Relaxed structures: Pbam PbZrO3(001) on C2/m Ga2O3(100)

1 cell of PbZrO3(001) on 4 of Ga2O3(100), with [100] along [010]; the film is strained by +3.4% and −1.6% in the plane and −0.1% along its normal. The learned potential PET-MAD placed the film on the substrate, for up to three pairs of terminations. DFT then relaxed up to 6 Å on each side of the interface, with the rest of the substrate held and the rest of the film rigid, and the same atoms of each slab alone.

The interface (64 Ga, 168 O, 24 Pb and 24 Zr atoms), relaxed in r2SCAN+rVV10:
280
Lattice="6.0793 0 0 0 11.6139 0 0 0 60.48" pbc="T T F"
O 1.518 1.219 6.972
O 4.557 1.219 6.972
O 1.52 4.522 6.99
O 4.559 4.522 6.99
O 1.518 7.026 6.972
O 4.557 7.026 6.972
O 1.52 10.329 6.99
O 4.559 10.329 6.99
Ga 3.038 5.777 7.249
Ga 6.077 5.777 7.249
Ga 3.038 11.584 7.249
Ga 6.077 11.584 7.249
Ga 1.519 2.866 7.849
Ga 4.559 2.866 7.849
Ga 1.519 8.673 7.849
Ga 4.559 8.673 7.849
O -0.001 2.855 8.911
O 3.039 2.855 8.911
O -0.001 8.661 8.911
O 3.039 8.661 8.911
O 0 5.8 9.14
O 3.04 5.8 9.14
O 0 11.607 9.14
O 3.04 11.607 9.14
Ga 1.52 5.769 10.154
Ga 4.559 5.769 10.154
Ga 1.52 11.575 10.154
Ga 4.559 11.575 10.154
Ga 3.038 2.958 10.86
Ga 6.077 2.958 10.86
Ga 3.038 8.765 10.86
Ga 6.077 8.765 10.86
O 1.518 4.153 10.995
O 4.558 4.153 10.995
O 1.518 9.96 10.995
O 4.558 9.96 10.995
O 1.519 1.573 11.065
O 4.559 1.573 11.065
O 1.519 7.38 11.065
O 4.559 7.38 11.065
O 0 2.749 12.884
O 3.04 2.749 12.884
O 0 8.556 12.884
O 3.04 8.556 12.884
O 0 0.141 12.972
O 3.04 0.141 12.972
O 0 5.948 12.972
O 3.04 5.948 12.972
Ga 1.52 1.353 13.052
Ga 4.559 1.353 13.052
Ga 1.52 7.16 13.052
Ga 4.559 7.16 13.052
Ga 0 4.341 13.859
Ga 3.04 4.341 13.859
Ga 0 10.148 13.859
Ga 3.04 10.148 13.859
O 1.52 4.299 14.898
O 4.559 4.299 14.898
O 1.52 10.106 14.898
O 4.559 10.106 14.898
O 1.52 1.485 14.982
O 4.559 1.485 14.982
O 1.52 7.292 14.982
O 4.559 7.292 14.982
Ga 0 1.442 16.021
Ga 3.04 1.442 16.021
Ga 0 7.249 16.021
Ga 3.04 7.249 16.021
Ga 1.52 4.431 16.828
Ga 4.559 4.431 16.828
Ga 1.52 10.237 16.828
Ga 4.559 10.237 16.828
O 0 5.643 16.908
O 3.04 5.643 16.908
O 0 11.45 16.908
O 3.04 11.45 16.908
O 0 3.035 16.996
O 3.04 3.035 16.996
O 0 8.842 16.996
O 3.04 8.842 16.996
O 1.52 4.206 18.825
O 4.559 4.206 18.825
O 1.52 10.013 18.825
O 4.559 10.013 18.825
O 1.52 1.599 18.913
O 4.559 1.599 18.913
O 1.52 7.406 18.913
O 4.559 7.406 18.913
Ga 0 2.811 18.993
Ga 3.04 2.811 18.993
Ga 0 8.618 18.993
Ga 3.04 8.618 18.993
Ga 1.52 5.799 19.801
Ga 4.559 5.799 19.801
Ga 1.52 11.606 19.801
Ga 4.559 11.606 19.801
O 0 5.756 20.839
O 3.04 5.756 20.839
O 0 11.563 20.839
O 3.04 11.563 20.839
O 0 2.942 20.923
O 3.04 2.942 20.923
O 0 8.749 20.923
O 3.04 8.749 20.923
Ga 1.52 2.9 21.962
Ga 4.559 2.9 21.962
Ga 1.52 8.707 21.962
Ga 4.559 8.707 21.962
Ga 0 0.081 22.77
Ga 3.04 0.081 22.77
O 1.52 1.293 22.85
O 4.559 1.293 22.85
Ga 0 5.888 22.77
Ga 3.04 5.888 22.77
O 1.52 7.1 22.85
O 4.559 7.1 22.85
O 1.52 4.492 22.938
O 4.559 4.492 22.938
O 1.52 10.299 22.938
O 4.559 10.299 22.938
O 3.041 5.661 24.769
O 6.078 5.666 24.768
O 0.002 11.472 24.768
O 3.04 11.469 24.769
O 3.037 3.047 24.851
O 0 3.051 24.858
Ga 1.519 4.257 24.915
Ga 4.558 4.255 24.915
O 0.001 8.859 24.857
O 3.042 8.853 24.852
Ga 1.523 10.062 24.915
Ga 4.56 10.064 24.916
Ga 0.003 1.447 25.755
Ga 3.036 1.445 25.752
Ga 3.044 7.251 25.753
Ga 6.076 7.254 25.755
O 1.52 1.428 26.795
O 4.559 1.428 26.782
O 1.515 4.375 26.838
O 4.554 4.376 26.838
O 1.521 7.234 26.782
O 4.559 7.235 26.795
O 1.526 10.183 26.838
O 4.564 10.182 26.838
Ga 6.074 4.26 27.848
Ga 0.006 10.066 27.848
Ga 3.035 4.454 27.852
Ga 3.045 10.261 27.852
O 3.05 0.237 28.745
Ga 4.559 1.448 28.734
O 6.071 2.66 28.72
O 3.031 6.042 28.745
Ga 1.522 7.255 28.734
O 0.01 8.466 28.72
Ga 1.52 1.447 28.759
Ga 4.559 7.255 28.76
O 0.003 0.005 28.903
O 3.038 2.894 28.894
O 6.077 5.813 28.903
O 3.042 8.702 28.894
O 1.518 1.457 30.731
O 4.562 7.264 30.731
O 4.561 1.457 30.753
O 1.519 7.264 30.753
Zr 3.077 2.935 31.088
Zr 0.038 5.782 31.09
Zr 3.003 8.742 31.088
Zr 6.042 11.59 31.091
O 1.481 4.336 31.364
O 4.52 4.381 31.364
O 4.6 10.143 31.364
O 1.56 10.188 31.365
Pb 0.286 2.977 33.018
Pb 3.327 5.742 33.018
Pb 5.795 8.784 33.014
Pb 2.753 11.548 33.019
O 0.246 0.382 33.068
O 2.796 2.531 33.066
O 5.834 6.187 33.068
O 3.285 8.336 33.065
O 1.366 4.251 34.849
O 4.717 10.056 34.846
O 1.677 10.275 34.849
O 4.406 4.467 34.85
Zr 6.007 0.021 35.119
Zr 3.112 2.89 35.117
Zr 0.075 5.83 35.118
Zr 2.97 8.698 35.118
O 4.557 1.453 35.303
O 1.523 7.263 35.302
O 1.517 1.459 35.455
O 4.562 7.263 35.457
Pb 0.363 2.905 37.15
Pb 3.402 5.815 37.149
Pb 2.681 0.013 37.153
O 2.868 3.246 37.151
O 5.909 5.473 37.151
Pb 5.722 8.707 37.151
O 3.215 9.057 37.151
O 0.173 11.275 37.151
O 1.517 1.459 38.85
O 4.559 7.261 38.846
O 4.554 1.45 39.029
O 1.519 7.266 39.031
Zr 6.011 0.024 39.193
Zr 3.109 2.889 39.194
Zr 0.07 5.831 39.194
Zr 2.973 8.694 39.194
O 1.351 4.247 39.428
O 4.391 4.472 39.429
O 4.735 10.049 39.429
O 1.695 10.282 39.43
O 0.307 0.313 41.242
O 2.735 2.6 41.242
Pb 0.318 2.984 41.241
Pb 3.362 5.736 41.242
O 5.776 6.119 41.243
O 3.347 8.405 41.242
Pb 5.765 8.793 41.242
Pb 2.726 11.542 41.24
O 1.347 4.243 43.057
O 4.386 4.476 43.059
O 4.737 10.048 43.056
O 1.695 10.283 43.053
Zr 6.013 0.024 43.291
Zr 3.109 2.886 43.29
Zr 0.071 5.832 43.29
Zr 2.973 8.696 43.291
O 4.556 1.451 43.453
O 1.522 7.264 43.456
O 1.517 1.459 43.636
O 4.562 7.263 43.638
Pb 2.681 0.013 45.335
Pb 0.363 2.905 45.331
O 2.868 3.246 45.333
O 5.909 5.473 45.333
Pb 3.402 5.815 45.331
Pb 5.722 8.707 45.333
O 3.215 9.057 45.333
O 0.173 11.275 45.333
O 1.517 1.459 47.031
O 4.559 7.261 47.027
O 4.554 1.45 47.21
O 1.519 7.266 47.212
Zr 6.011 0.024 47.374
Zr 3.109 2.889 47.375
Zr 0.07 5.831 47.375
Zr 2.973 8.694 47.375
O 1.351 4.247 47.609
O 4.391 4.472 47.61
O 4.735 10.049 47.611
O 1.695 10.282 47.612
O 0.317 0.232 49.433
O 2.723 2.664 49.43
Pb 0.345 3.005 49.418
Pb 3.388 5.719 49.417
O 5.765 6.054 49.43
O 3.361 8.483 49.433
Pb 5.743 8.807 49.408
Pb 2.7 11.53 49.407
O 1.202 4.167 51.298
O 4.245 4.547 51.293
O 4.915 9.938 51.322
O 1.876 10.392 51.318
Zr 6.027 0.072 51.513
Zr 3.095 2.841 51.51
Zr 0.053 5.878 51.51
Zr 2.986 8.646 51.514
O 4.538 1.431 51.655
O 1.496 7.288 51.657
O 1.499 1.474 51.802
O 4.536 7.238 51.802
Pb 0.536 3.133 53.489
O 2.792 3.409 53.47
O 5.827 5.31 53.47
Pb 3.574 5.586 53.497
Pb 5.562 8.948 53.476
O 3.293 9.207 53.473
O 0.256 11.124 53.472
Pb 2.525 11.385 53.477

The strained slab of Pbam PbZrO3(001) alone (72 O, 24 Pb and 24 Zr atoms), relaxed in r2SCAN+rVV10:
120
Lattice="6.0793 0 0 0 11.6139 0 0 0 35.84" pbc="T T F"
O 4.572 1.448 6.637
O 1.517 1.469 6.551
O 1.535 7.268 6.641
O 4.556 7.251 6.563
Zr 0.007 0.111 6.917
Zr 3.062 2.77 6.912
Zr 0.022 5.944 6.913
Zr 3.044 8.613 6.918
O 1.469 4.351 7.087
O 4.504 4.37 7.079
O 4.655 10.138 7.073
O 1.613 10.195 7.075
Pb 0.205 3.102 8.687
Pb 3.238 5.621 8.667
Pb 5.872 8.908 8.745
O 0.2 0.31 8.847
O 2.866 2.583 8.842
O 5.911 6.13 8.841
O 3.234 8.414 8.847
Pb 2.833 11.425 8.758
O 1.373 4.262 10.615
O 4.414 4.457 10.616
O 4.714 10.072 10.616
O 1.676 10.264 10.621
Zr 6.009 0.042 10.92
Zr 3.104 2.893 10.91
Zr 0.064 5.83 10.91
Zr 2.971 8.678 10.921
O 4.549 1.452 11.118
O 1.515 7.266 11.12
O 1.517 1.46 11.244
O 4.563 7.264 11.246
Pb 2.682 0.014 12.942
Pb 0.363 2.907 12.939
O 2.869 3.247 12.941
O 5.91 5.474 12.94
Pb 3.403 5.816 12.938
Pb 5.723 8.708 12.941
O 3.215 9.058 12.941
O 0.173 11.276 12.941
O 1.518 1.46 14.639
O 4.56 7.262 14.635
O 4.555 1.451 14.818
O 1.52 7.268 14.82
Zr 6.012 0.025 14.982
Zr 3.11 2.89 14.983
Zr 0.071 5.832 14.983
Zr 2.974 8.696 14.983
O 1.352 4.248 15.217
O 4.391 4.473 15.218
O 4.736 10.05 15.218
O 1.696 10.283 15.219
O 0.307 0.315 17.031
O 2.736 2.601 17.031
Pb 0.319 2.985 17.03
Pb 3.362 5.737 17.031
O 5.776 6.12 17.032
O 3.347 8.406 17.031
Pb 5.766 8.795 17.032
Pb 2.726 11.543 17.029
O 1.348 4.244 18.846
O 4.387 4.477 18.848
O 4.738 10.05 18.845
O 1.696 10.284 18.842
Zr 6.014 0.025 19.08
Zr 3.11 2.888 19.079
Zr 0.071 5.834 19.079
Zr 2.973 8.697 19.08
O 4.557 1.452 19.242
O 1.522 7.266 19.246
O 1.517 1.46 19.425
O 4.563 7.264 19.427
Pb 2.682 0.014 21.124
Pb 0.363 2.907 21.12
O 2.869 3.247 21.122
O 5.91 5.474 21.122
Pb 3.403 5.816 21.12
Pb 5.723 8.708 21.122
O 3.215 9.058 21.122
O 0.173 11.276 21.122
O 1.518 1.46 22.82
O 4.56 7.262 22.816
O 4.555 1.451 22.999
O 1.52 7.268 23.001
Zr 6.012 0.025 23.163
Zr 3.11 2.89 23.164
Zr 0.071 5.832 23.164
Zr 2.974 8.696 23.164
O 1.352 4.248 23.398
O 4.391 4.473 23.399
O 4.736 10.05 23.4
O 1.696 10.283 23.401
O 0.318 0.233 25.222
O 2.724 2.665 25.219
Pb 0.345 3.006 25.207
Pb 3.388 5.72 25.206
O 5.766 6.055 25.219
O 3.362 8.484 25.222
Pb 5.744 8.808 25.197
Pb 2.701 11.531 25.196
O 1.203 4.168 27.087
O 4.246 4.548 27.082
O 4.916 9.939 27.111
O 1.876 10.393 27.107
Zr 6.027 0.073 27.302
Zr 3.096 2.842 27.299
Zr 0.053 5.879 27.299
Zr 2.986 8.647 27.303
O 4.538 1.432 27.444
O 1.496 7.289 27.446
O 1.5 1.475 27.591
O 4.536 7.239 27.591
Pb 0.536 3.134 29.279
O 2.793 3.41 29.259
O 5.827 5.311 29.259
Pb 3.575 5.587 29.286
Pb 5.563 8.949 29.265
O 3.294 9.208 29.262
O 0.257 11.126 29.261
Pb 2.526 11.386 29.266

The interface (64 Ga, 168 O, 24 Pb and 24 Zr atoms), relaxed in r2SCAN+rVV10:
280
Lattice="6.0793 0 0 0 11.6139 0 0 0 60.48" pbc="T T F"
O 1.518 1.219 6.933
O 4.557 1.219 6.933
O 1.518 7.026 6.933
O 4.557 7.026 6.933
O 1.52 4.522 6.951
O 4.559 4.522 6.951
O 1.52 10.329 6.951
O 4.559 10.329 6.951
Ga 3.038 5.777 7.21
Ga 6.077 5.777 7.21
Ga 3.038 11.584 7.21
Ga 6.077 11.584 7.21
Ga 1.519 2.866 7.811
Ga 4.559 2.866 7.811
Ga 1.519 8.673 7.811
Ga 4.559 8.673 7.811
O -0.001 2.855 8.873
O 3.039 2.855 8.873
O -0.001 8.661 8.873
O 3.039 8.661 8.873
O 0 5.8 9.101
O 3.04 5.8 9.101
O 0 11.607 9.101
O 3.04 11.607 9.101
Ga 1.52 5.769 10.115
Ga 4.559 5.769 10.115
Ga 1.52 11.575 10.115
Ga 4.559 11.575 10.115
Ga 3.038 2.958 10.821
Ga 6.077 2.958 10.821
Ga 3.038 8.765 10.821
Ga 6.077 8.765 10.821
O 1.519 1.573 11.026
O 4.559 1.573 11.026
O 1.518 4.153 10.956
O 4.558 4.153 10.956
O 1.519 7.38 11.026
O 4.559 7.38 11.026
O 1.518 9.96 10.956
O 4.558 9.96 10.956
O 0 2.749 12.845
O 3.04 2.749 12.845
O 0 8.556 12.845
O 3.04 8.556 12.845
O 0 0.141 12.933
O 3.04 0.141 12.933
O 0 5.948 12.933
O 3.04 5.948 12.933
Ga 1.52 1.353 13.013
Ga 4.559 1.353 13.013
Ga 1.52 7.16 13.013
Ga 4.559 7.16 13.013
Ga 0 4.341 13.82
Ga 3.04 4.341 13.82
Ga 0 10.148 13.82
Ga 3.04 10.148 13.82
O 1.52 1.485 14.943
O 4.559 1.485 14.943
O 1.52 4.299 14.859
O 4.559 4.299 14.859
O 1.52 7.292 14.943
O 4.559 7.292 14.943
O 1.52 10.106 14.859
O 4.559 10.106 14.859
Ga 0 1.442 15.982
Ga 3.04 1.442 15.982
Ga 0 7.249 15.982
Ga 3.04 7.249 15.982
Ga 1.52 4.431 16.789
Ga 4.559 4.431 16.789
Ga 1.52 10.237 16.789
Ga 4.559 10.237 16.789
O 0 5.643 16.869
O 3.04 5.643 16.869
O 0 11.45 16.869
O 3.04 11.45 16.869
O 0 3.035 16.957
O 3.04 3.035 16.957
O 0 8.842 16.957
O 3.04 8.842 16.957
O 1.52 4.206 18.786
O 4.559 4.206 18.786
O 1.52 10.013 18.786
O 4.559 10.013 18.786
O 1.52 1.599 18.874
O 4.559 1.599 18.874
O 1.52 7.406 18.874
O 4.559 7.406 18.874
Ga 0 2.811 18.954
Ga 3.04 2.811 18.954
Ga 0 8.618 18.954
Ga 3.04 8.618 18.954
Ga 1.52 5.799 19.762
Ga 4.559 5.799 19.762
Ga 1.52 11.606 19.762
Ga 4.559 11.606 19.762
O 0 5.756 20.8
O 3.04 5.756 20.8
O 0 11.563 20.8
O 3.04 11.563 20.8
O 0 2.942 20.884
O 3.04 2.942 20.884
O 0 8.749 20.884
O 3.04 8.749 20.884
Ga 1.52 2.9 21.923
Ga 4.559 2.9 21.923
Ga 1.52 8.707 21.923
Ga 4.559 8.707 21.923
Ga 0 0.081 22.731
Ga 3.04 0.081 22.731
Ga 0 5.888 22.731
Ga 3.04 5.888 22.731
O 1.52 1.293 22.811
O 4.559 1.293 22.811
O 1.52 7.1 22.811
O 4.559 7.1 22.811
O 1.52 4.492 22.899
O 4.559 4.492 22.899
O 1.52 10.299 22.899
O 4.559 10.299 22.899
O 3.039 5.668 24.733
O 6.077 5.667 24.732
O 0.003 11.462 24.729
O 3.043 11.468 24.727
O 0.004 3.049 24.807
O 3.043 3.057 24.819
O 6.078 8.849 24.818
O 3.038 8.851 24.82
Ga 1.52 4.261 24.877
Ga 4.564 4.259 24.876
Ga 1.519 10.057 24.874
Ga 4.558 10.056 24.875
Ga 0.01 1.445 25.7
Ga 3.05 1.446 25.704
Ga 3.032 7.252 25.729
Ga 6.072 7.251 25.728
O 1.529 1.429 26.735
O 4.571 1.423 26.734
O 1.516 4.384 26.8
O 4.564 4.383 26.798
O 1.511 7.23 26.766
O 4.552 7.24 26.767
O 1.522 10.175 26.796
O 4.554 10.173 26.798
Ga 3.04 4.264 27.798
Ga 6.078 4.457 27.821
Ga 3.037 10.064 27.816
Ga 6.078 10.255 27.801
O 0.017 0.231 28.69
Ga 4.57 1.435 28.686
Ga 1.53 1.459 28.686
O 3.057 2.663 28.667
O 6.059 6.043 28.726
Ga 1.515 7.229 28.733
Ga 4.554 7.281 28.732
O 3.019 8.469 28.702
O 3.056 0.013 28.849
O 0.017 2.885 28.839
O 3.028 5.813 28.868
O 6.067 8.699 28.859
O 4.581 1.449 30.676
O 1.545 1.464 30.676
O 1.488 7.233 30.739
O 4.527 7.29 30.739
Zr 3.004 0.017 31.05
Zr 6.044 2.891 31.047
Zr 3.125 5.699 31.042
Zr 0.084 8.823 31.039
O 1.532 4.346 31.307
O 4.635 4.377 31.306
O 1.594 10.147 31.305
O 4.572 10.178 31.306
Pb 0.233 5.811 32.763
Pb 3.271 8.713 32.762
O 3.196 0.404 33.029
O 0.155 2.506 33.026
O 2.932 6.182 33
O 5.972 8.343 32.998
Pb 2.733 2.937 33.139
Pb 5.773 11.585 33.141
O 1.468 4.391 34.684
O 4.508 10.132 34.685
O 4.46 4.292 34.871
O 1.421 10.231 34.871
Zr 5.994 2.967 35.061
Zr 3.061 5.828 35.053
Zr 0.021 8.696 35.052
Zr 2.954 11.556 35.062
O 4.781 1.302 35.264
O 1.741 1.608 35.263
O 1.393 7.205 35.344
O 4.434 7.318 35.345
Pb 5.757 0.082 37.099
Pb 2.717 2.831 37.096
O 0.299 3.216 37.099
O 2.727 5.502 37.099
Pb 0.31 5.887 37.098
Pb 3.353 8.639 37.099
O 5.767 9.022 37.1
O 3.338 11.308 37.099
O 4.729 1.337 38.913
O 1.687 1.572 38.91
O 1.339 7.146 38.914
O 4.378 7.379 38.916
Zr 6.005 2.927 39.147
Zr 3.101 5.789 39.147
Zr 0.063 8.735 39.147
Zr 2.964 11.598 39.148
O 4.548 4.354 39.309
O 1.514 10.167 39.313
O 1.508 4.361 39.493
O 4.554 10.166 39.495
O 3.207 0.346 41.19
O 0.164 2.564 41.19
Pb 2.673 2.916 41.191
Pb 0.355 5.808 41.188
O 2.86 6.149 41.19
O 5.901 8.376 41.189
Pb 3.394 8.718 41.188
Pb 5.714 11.61 41.19
O 1.509 4.362 42.888
O 4.551 10.164 42.884
O 4.546 4.353 43.067
O 1.511 10.169 43.069
Zr 6.003 2.927 43.231
Zr 3.101 5.791 43.232
Zr 0.062 8.734 43.232
Zr 2.965 11.597 43.232
O 4.727 1.338 43.467
O 1.687 1.571 43.469
O 1.343 7.15 43.466
O 4.383 7.375 43.467
Pb 5.757 0.082 45.281
Pb 2.717 2.831 45.278
O 0.299 3.216 45.28
O 2.727 5.502 45.28
Pb 0.31 5.887 45.279
Pb 3.353 8.639 45.28
O 5.767 9.022 45.281
O 3.338 11.308 45.281
O 4.729 1.337 47.095
O 1.687 1.572 47.091
O 1.339 7.146 47.096
O 4.378 7.379 47.098
Zr 6.005 2.927 47.329
Zr 3.101 5.789 47.329
Zr 0.063 8.735 47.328
Zr 2.964 11.598 47.329
O 4.548 4.354 47.491
O 1.514 10.167 47.495
O 1.508 4.361 47.675
O 4.554 10.166 47.677
Pb 0.363 5.806 49.347
Pb 3.402 8.727 49.346
O 3.195 0.355 49.374
O 0.154 2.555 49.374
Pb 2.657 2.921 49.36
O 2.876 6.153 49.375
O 5.918 8.369 49.375
Pb 5.699 11.608 49.36
O 1.497 4.366 50.919
O 4.54 10.155 50.918
O 4.538 4.343 51.345
O 1.507 10.174 51.341
Zr 6.023 2.925 51.431
Zr 3.076 5.791 51.432
Zr 0.038 8.735 51.431
Zr 2.985 11.599 51.43
O 4.873 1.227 51.706
O 1.833 1.679 51.705
O 1.216 7.06 51.711
O 4.258 7.461 51.716
O 0.415 3.428 53.39
O 2.601 5.275 53.387
O 5.644 9.255 53.388
O 3.452 11.093 53.39
Pb 2.595 2.968 53.533
Pb 0.423 5.742 53.518
Pb 3.468 8.779 53.52
Pb 5.63 11.559 53.541

The strained slab of Pbam PbZrO3(001) alone (72 O, 24 Pb and 24 Zr atoms), relaxed in r2SCAN+rVV10:
120
Lattice="6.0793 0 0 0 11.6139 0 0 0 36" pbc="T T F"
O 4.591 1.431 6.561
O 1.551 1.482 6.565
O 4.721 4.422 6.817
O 1.534 7.217 6.819
O 4.574 7.311 6.82
O 1.684 10.105 6.818
Zr 3.027 0.182 6.916
Zr 6.066 2.732 6.915
Zr 3.111 5.7 6.932
Zr 0.074 8.828 6.933
O 1.535 4.361 6.981
O 4.576 10.165 6.982
Pb 0.086 5.811 8.256
Pb 3.131 8.719 8.258
O 3.143 0.281 8.877
O 0.098 2.633 8.877
O 3.118 5.885 8.859
O 0.078 8.64 8.859
Pb 2.712 2.99 9.152
Pb 5.752 11.541 9.154
O 1.474 4.38 10.632
O 4.514 10.147 10.632
O 4.384 4.226 10.869
Zr 3.036 5.855 10.942
Zr 6.077 8.675 10.941
O 1.347 10.301 10.868
Zr 5.976 3.015 10.952
Zr 2.938 11.514 10.952
O 4.832 1.273 11.075
O 1.792 1.641 11.073
O 1.434 7.235 11.231
O 4.475 7.292 11.231
Pb 5.757 0.084 12.988
Pb 2.718 2.832 12.985
O 0.299 3.218 12.987
O 2.727 5.504 12.987
Pb 0.31 5.888 12.987
Pb 3.354 8.64 12.988
O 5.768 9.024 12.988
O 3.339 11.31 12.988
O 4.729 1.339 14.802
O 1.687 1.573 14.798
O 1.339 7.148 14.803
O 4.378 7.381 14.805
Zr 6.005 2.929 15.036
Zr 3.102 5.791 15.036
Zr 0.063 8.737 15.035
Zr 2.965 11.6 15.036
O 4.548 4.356 15.198
O 1.514 10.169 15.202
O 1.509 4.363 15.382
O 4.554 10.168 15.384
O 3.207 0.347 17.078
O 0.165 2.566 17.078
Pb 2.673 2.917 17.08
Pb 0.355 5.81 17.077
O 2.861 6.151 17.078
O 5.901 8.378 17.078
Pb 3.394 8.72 17.076
Pb 5.715 11.612 17.078
O 1.509 4.363 18.777
O 4.551 10.165 18.773
O 4.546 4.354 18.956
O 1.511 10.171 18.958
Zr 6.003 2.929 19.12
Zr 3.102 5.793 19.121
Zr 0.062 8.736 19.12
Zr 2.965 11.599 19.12
O 4.727 1.34 19.356
O 1.687 1.573 19.357
O 1.343 7.152 19.355
O 4.383 7.376 19.356
Pb 5.757 0.084 21.169
Pb 2.718 2.832 21.166
O 0.299 3.218 21.169
O 2.727 5.504 21.169
Pb 0.31 5.888 21.168
Pb 3.354 8.64 21.169
O 5.768 9.024 21.17
O 3.339 11.31 21.169
O 4.729 1.339 22.983
O 1.687 1.573 22.98
O 1.339 7.148 22.984
O 4.378 7.381 22.986
Zr 6.005 2.929 23.218
Zr 3.102 5.791 23.217
Zr 0.063 8.737 23.217
Zr 2.965 11.6 23.218
O 4.548 4.356 23.38
O 1.514 10.169 23.383
O 1.509 4.363 23.563
O 4.554 10.168 23.565
Pb 2.657 2.922 25.249
Pb 0.363 5.807 25.236
Pb 3.403 8.729 25.235
Pb 5.699 11.61 25.248
O 3.195 0.356 25.263
O 0.154 2.557 25.263
O 2.876 6.155 25.264
O 5.918 8.371 25.263
O 1.498 4.368 26.808
O 4.54 10.157 26.807
O 4.539 4.345 27.233
O 1.507 10.175 27.23
Zr 6.023 2.927 27.319
Zr 3.076 5.793 27.32
Zr 0.038 8.736 27.32
Zr 2.985 11.6 27.319
O 4.873 1.228 27.594
O 1.833 1.681 27.593
O 1.216 7.061 27.6
O 4.258 7.463 27.604
O 0.415 3.43 29.279
O 2.601 5.277 29.276
O 5.644 9.256 29.277
O 3.452 11.095 29.279
Pb 2.595 2.97 29.421
Pb 0.424 5.743 29.406
Pb 3.468 8.781 29.409
Pb 5.63 11.561 29.43
